Relaxed structures: Cmcm ZrSi(010) on Fm-3m Rh(100)

5 cells of ZrSi(010) on 10 of Rh(100), with [201] along [01-2]; the film is strained by +1.2% and +0.8% in the plane and −0.2% along its normal. The learned potential PET-MAD placed the film on the substrate, for up to three pairs of terminations. DFT then relaxed up to 6 Å on each side of the interface, with the rest of the substrate held and the rest of the film rigid, and the same atoms of each slab alone.

The interface (70 Rh, 30 Si and 30 Zr atoms), relaxed in r2SCAN+rVV10:
130
Lattice="2.6831 8.0494 0 -8.0494 2.6831 0 0 0 40.32" pbc="T T F"
Rh -5.361 2.68 7.042
Rh -2.678 2.68 7.042
Rh 0.005 2.68 7.042
Rh -5.361 5.363 7.042
Rh -2.678 5.363 7.042
Rh 0.005 5.363 7.042
Rh -5.361 8.046 7.042
Rh -2.678 8.046 7.042
Rh 0.005 8.046 7.042
Rh -5.361 10.729 7.042
Rh -1.34 1.339 8.85
Rh -6.706 4.022 8.85
Rh -4.023 4.022 8.85
Rh -1.34 4.022 8.85
Rh -6.706 6.706 8.85
Rh -4.023 6.706 8.85
Rh -1.34 6.706 8.85
Rh 1.343 6.706 8.85
Rh -4.023 9.389 8.85
Rh -1.34 9.389 8.85
Rh 0.001 0 10.744
Rh -5.366 2.683 10.744
Rh -2.683 2.683 10.744
Rh 0.001 2.683 10.744
Rh -5.366 5.366 10.744
Rh -2.683 5.366 10.744
Rh 0.001 5.366 10.744
Rh -5.366 8.049 10.744
Rh -2.683 8.049 10.744
Rh 0.001 8.049 10.744
Rh -4.025 1.342 12.638
Rh -1.342 1.342 12.638
Rh -6.708 4.025 12.638
Rh -4.025 4.025 12.638
Rh -1.342 4.025 12.638
Rh 1.342 4.025 12.638
Rh -4.025 6.708 12.638
Rh -1.342 6.708 12.638
Rh 1.342 6.708 12.638
Rh -4.025 9.391 12.638
Rh -8.039 2.7 14.523
Rh -5.371 2.68 14.53
Rh -2.681 2.678 14.531
Rh 0 2.683 14.534
Rh -0.01 5.35 14.523
Rh -5.368 5.372 14.531
Rh -2.679 5.368 14.53
Rh -5.348 8.04 14.524
Rh -2.684 8.049 14.535
Rh -0.018 8.059 14.525
Rh 1.344 6.707 16.32
Rh -1.326 1.348 16.419
Rh -4.024 4.023 16.375
Rh -1.345 3.986 16.438
Rh 1.327 4.02 16.418
Rh -6.704 4.064 16.438
Rh -3.986 6.702 16.439
Rh -1.348 6.721 16.418
Rh -4.019 9.379 16.421
Rh -1.382 9.398 16.438
Rh 0.019 5.434 18.229
Rh 0.062 8.033 18.226
Rh -5.428 8.063 18.235
Rh -5.386 10.666 18.235
Rh -5.391 2.717 18.313
Rh -2.715 2.661 18.308
Rh -2.659 5.336 18.312
Rh -5.334 5.386 18.301
Rh 0 2.688 18.579
Rh -2.68 8.051 18.579
Si -4.018 4.032 19.881
Si 0.316 0.955 20.209
Si -0.291 4.428 20.214
Si -4.409 7.773 20.22
Si -0.94 8.351 20.214
Zr 1.349 6.718 20.569
Zr -5.679 1.938 20.8
Zr -1.919 2.362 20.788
Zr -6.108 5.709 20.787
Zr -2.349 6.131 20.794
Zr -4.015 4.035 22.824
Zr -7.771 3.504 22.877
Zr -0.257 4.566 22.878
Zr -4.547 7.793 22.881
Zr -0.798 8.326 22.878
Si -5.623 1.901 23.543
Si -1.877 2.427 23.542
Si -6.152 5.643 23.541
Si -2.405 6.169 23.541
Si 1.352 6.719 23.484
Si -3.746 2.157 25.08
Si 0.01 2.694 25.08
Si -4.283 5.914 25.08
Si -0.526 6.45 25.08
Si -4.819 9.67 25.08
Zr -1.6 0.547 25.742
Zr -5.893 3.767 25.742
Zr -2.136 4.303 25.742
Zr -6.429 7.523 25.742
Zr -2.673 8.06 25.742
Zr -3.746 2.158 27.827
Zr 0.01 2.694 27.827
Zr -4.283 5.914 27.827
Zr -0.526 6.45 27.827
Zr -4.819 9.67 27.827
Si -1.6 0.547 28.489
Si -5.893 3.767 28.489
Si -2.136 4.304 28.489
Si -6.429 7.524 28.489
Si -2.673 8.06 28.489
Si -7.772 3.5 30.05
Si -4.015 4.037 30.05
Si -0.259 4.574 30.05
Si -4.552 7.793 30.05
Si -0.796 8.33 30.05
Zr -5.625 1.888 30.636
Zr -1.869 2.425 30.636
Zr -6.162 5.645 30.636
Zr -2.405 6.181 30.636
Zr 1.351 6.718 30.636
Zr -7.773 3.496 32.83
Zr -4.017 4.033 32.83
Zr -0.26 4.569 32.83
Zr -4.553 7.789 32.83
Zr -0.797 8.326 32.83
Si -5.627 1.886 33.325
Si -1.871 2.423 33.325
Si -6.163 5.643 33.325
Si -2.407 6.179 33.325
Si 1.349 6.716 33.325

The strained slab of Cmcm ZrSi(010) alone (30 Si and 30 Zr atoms), relaxed in r2SCAN+rVV10:
60
Lattice="2.6831 8.0494 0 -8.0494 2.6831 0 0 0 26.88" pbc="T T F"
Si -7.768 3.5 6.865
Si -4.012 4.037 6.865
Si -0.256 4.574 6.865
Si -4.549 7.793 6.865
Si -0.792 8.33 6.865
Zr -5.622 1.891 7.365
Zr -1.865 2.427 7.365
Zr -6.158 5.647 7.365
Zr -2.402 6.184 7.365
Zr 1.354 6.72 7.365
Zr -7.768 3.501 9.573
Zr -4.011 4.038 9.573
Zr -0.255 4.575 9.573
Zr -4.548 7.794 9.573
Zr -0.791 8.331 9.573
Si -5.621 1.892 10.153
Si -1.865 2.428 10.153
Si -6.158 5.648 10.153
Si -2.401 6.184 10.153
Si 1.355 6.721 10.153
Si -3.743 2.16 11.735
Si 0.013 2.697 11.735
Si -4.279 5.917 11.735
Si -0.523 6.453 11.735
Si -4.816 9.673 11.735
Zr -1.597 0.55 12.398
Zr -5.889 3.77 12.398
Zr -2.133 4.306 12.398
Zr -6.426 7.526 12.398
Zr -2.67 8.063 12.398
Zr -3.743 2.16 14.483
Zr 0.013 2.697 14.483
Zr -4.279 5.917 14.483
Zr -0.523 6.453 14.483
Zr -4.816 9.673 14.483
Si -1.597 0.551 15.145
Si -5.889 3.77 15.145
Si -2.133 4.307 15.145
Si -6.426 7.527 15.145
Si -2.67 8.063 15.145
Si -7.769 3.503 16.706
Si -4.012 4.04 16.706
Si -0.256 4.577 16.706
Si -4.549 7.796 16.706
Si -0.792 8.333 16.706
Zr -5.622 1.891 17.292
Zr -1.865 2.428 17.292
Zr -6.158 5.648 17.292
Zr -2.402 6.184 17.292
Zr 1.354 6.721 17.292
Zr -7.77 3.499 19.486
Zr -4.013 4.036 19.486
Zr -0.257 4.572 19.486
Zr -4.55 7.792 19.486
Zr -0.794 8.329 19.486
Si -5.624 1.889 19.981
Si -1.867 2.426 19.981
Si -6.16 5.646 19.981
Si -2.404 6.182 19.981
Si 1.352 6.719 19.981
